Relaxed structures: Fm-3m CeO2(111) on I41/a CaMoO4(112)

4 cells of CeO2(111) on 1 of CaMoO4(112), with [1-21] along [11-1]; the film is strained by +1.6% and −3.9% in the plane and +1.7% along its normal. The learned potential PET-MAD placed the film on the substrate, for up to three pairs of terminations. DFT then relaxed up to 6 Å on each side of the interface, with the rest of the substrate held and the rest of the film rigid, and the same atoms of each slab alone.

The interface (12 Ca, 24 Ce, 12 Mo and 96 O atoms), relaxed in r2SCAN+rVV10:
144
Lattice="6.7466 0 0 0 7.3669 0 0 0 50.4" pbc="T T F"
O 0.285 5.673 6.726
O 3.98 5.946 7.604
O 1.812 0.419 7.816
O 4.414 1.514 8.012
Mo 3.428 0.049 8.391
Mo 0.093 5.457 8.391
Ca 3.581 3.761 8.544
Ca 6.725 1.691 8.583
O 5.882 3.93 8.57
O 1.693 5.052 9.095
O 6.147 6.93 9.193
O 2.087 2.25 9.771
O 3.428 7.096 10.163
O 6.048 2.196 10.743
O 3.881 4.05 10.836
O 6.459 5.115 11.27
Mo 2.087 1.847 11.506
Mo 5.467 3.674 11.543
Ca 2.083 5.545 11.487
Ca 5.431 7.329 11.504
O 1.089 0.394 11.734
O 3.683 1.529 12.218
O 1.447 3.289 12.324
O 4.102 5.852 12.868
O 5.434 3.356 13.281
O 1.346 5.91 13.815
O 5.854 0.327 13.925
O 1.703 1.457 14.363
Mo 0.714 0 14.617
Ca 4.087 1.842 14.617
Ca 0.714 3.683 14.617
Mo 4.087 5.525 14.617
O 3.097 4.068 14.872
O 5.693 5.198 15.31
O 3.455 6.983 15.42
O 6.113 2.169 15.954
O 0.698 7.04 16.367
O 3.357 2.226 16.901
O 1.118 4.011 17.011
O 3.714 5.141 17.449
Ca 2.724 0 17.703
Mo 6.098 1.842 17.703
Mo 2.724 3.683 17.703
Ca 6.098 5.525 17.703
O 5.108 0.384 17.958
O 0.958 1.515 18.396
O 5.465 3.299 18.506
O 1.377 5.852 19.04
O 2.709 3.356 19.453
O 5.358 5.919 19.981
O 3.129 0.369 20.096
O 5.708 1.473 20.571
Ca 4.721 3.675 20.748
Mo 4.723 0.005 20.784
Ca 1.334 1.859 20.833
Mo 1.352 5.528 20.785
O 0.378 4.062 20.984
O 2.965 5.201 21.444
O 0.731 7 21.587
O 3.258 2.076 22.288
O 4.688 7.053 22.525
O 5.133 3.946 22.996
O 0.579 2.344 23.277
O 1.01 5.13 23.529
Ca 3.436 5.502 23.834
Mo 6.629 3.839 23.947
Ca 6.7 7.345 23.856
Mo 3.324 1.834 24.034
O 2.361 0.335 24.38
O 5.023 1.598 24.536
O 2.739 3.405 24.644
O 5.52 5.562 24.853
O 0.001 3.501 25.811
O 0.024 0.097 26.242
O 3.165 5.555 26.257
O 3.28 1.753 26.453
Ce 5.548 5.543 26.933
Ce 2.258 3.668 27.048
Ce 5.545 1.771 27.059
Ce 2.147 7.34 27.053
O 4.52 3.676 27.762
O 0.979 5.412 27.798
O 4.488 7.309 27.844
O 0.995 1.934 27.869
O 5.577 1.815 29.411
O 2.293 3.682 29.392
O 2.205 7.335 29.36
O 5.596 5.497 29.459
Ce 1.115 1.827 30.202
Ce 4.492 3.67 30.206
Ce 1.095 5.499 30.197
Ce 4.488 7.333 30.21
O 3.35 1.812 31.003
O 0.008 3.652 30.999
O 3.348 5.513 31.014
O 0.001 7.353 31.003
O 1.166 1.82 32.58
O 4.539 3.662 32.58
O 1.166 5.504 32.58
O 4.539 7.345 32.58
Ce 3.408 1.82 33.381
Ce 0.035 3.662 33.381
Ce 3.408 5.504 33.381
Ce 0.035 7.346 33.381
O 5.65 1.82 34.181
O 2.276 3.661 34.181
O 5.65 5.503 34.181
O 2.276 7.345 34.181
O 3.415 1.82 35.764
O 0.042 3.662 35.764
O 3.415 5.504 35.764
O 0.042 7.345 35.764
Ce 5.657 1.82 36.564
Ce 2.284 3.662 36.564
Ce 5.657 5.504 36.564
Ce 2.284 7.346 36.564
O 1.152 1.82 37.365
O 4.525 3.661 37.365
O 1.152 5.503 37.365
O 4.525 7.345 37.365
O 5.701 1.819 38.932
O 2.328 3.661 38.932
O 5.701 5.502 38.932
O 2.328 7.344 38.932
Ce 1.207 1.821 39.728
Ce 4.581 3.663 39.728
Ce 1.207 5.505 39.728
Ce 4.581 7.346 39.728
O 3.46 1.819 40.541
O 0.087 3.661 40.541
O 3.46 5.503 40.541
O 0.087 7.344 40.541
O 1.273 1.82 42.085
O 4.646 3.661 42.085
O 1.273 5.503 42.085
O 4.646 7.345 42.085
Ce 3.503 1.822 42.897
Ce 0.13 3.664 42.897
Ce 3.503 5.506 42.897
Ce 0.13 7.347 42.897
O 5.824 1.819 43.686
O 2.45 3.66 43.686
O 5.824 5.502 43.686
O 2.45 7.344 43.686

The strained slab of Fm-3m CeO2(111) alone (24 Ce and 48 O atoms), relaxed in r2SCAN+rVV10:
72
Lattice="6.7466 0 0 0 7.3669 0 0 0 30.72" pbc="T T F"
O 3.241 1.823 6.643
O 6.614 3.665 6.643
O 3.241 5.507 6.644
O 6.615 7.349 6.644
Ce 5.552 1.823 7.438
Ce 2.178 3.665 7.438
Ce 5.551 5.507 7.438
Ce 2.179 7.349 7.438
O 1.044 1.824 8.242
O 4.418 3.666 8.242
O 1.045 5.507 8.242
O 4.418 7.349 8.242
O 5.598 1.824 9.781
O 2.225 3.666 9.781
O 5.598 5.508 9.781
O 2.225 7.349 9.781
Ce 1.103 1.825 10.593
Ce 4.477 3.666 10.593
Ce 1.103 5.508 10.593
Ce 4.477 7.35 10.593
O 3.357 1.824 11.394
O 6.73 3.666 11.394
O 3.357 5.508 11.395
O 6.73 7.35 11.395
O 1.16 1.825 12.971
O 4.534 3.666 12.971
O 1.16 5.508 12.971
O 4.534 7.35 12.971
Ce 3.403 1.825 13.772
Ce 0.029 3.667 13.772
Ce 3.403 5.508 13.772
Ce 0.029 7.35 13.772
O 5.644 1.824 14.572
O 2.271 3.666 14.572
O 5.644 5.508 14.572
O 2.271 7.349 14.572
O 3.409 1.825 16.155
O 0.036 3.666 16.155
O 3.409 5.508 16.155
O 0.036 7.35 16.155
Ce 5.651 1.825 16.955
Ce 2.278 3.667 16.955
Ce 5.651 5.508 16.955
Ce 2.278 7.35 16.955
O 1.147 1.824 17.756
O 4.52 3.666 17.756
O 1.147 5.508 17.756
O 4.52 7.349 17.756
O 5.696 1.823 19.323
O 2.322 3.665 19.323
O 5.696 5.507 19.323
O 2.322 7.348 19.323
Ce 1.202 1.826 20.119
Ce 4.575 3.667 20.119
Ce 1.202 5.509 20.119
Ce 4.575 7.351 20.119
O 3.455 1.824 20.932
O 0.082 3.665 20.932
O 3.455 5.507 20.932
O 0.082 7.349 20.932
O 1.267 1.824 22.476
O 4.641 3.666 22.476
O 1.267 5.508 22.476
O 4.641 7.349 22.476
Ce 3.498 1.827 23.288
Ce 0.124 3.668 23.288
Ce 3.498 5.51 23.288
Ce 0.124 7.352 23.288
O 5.818 1.823 24.077
O 2.445 3.665 24.077
O 5.818 5.506 24.077
O 2.445 7.348 24.077
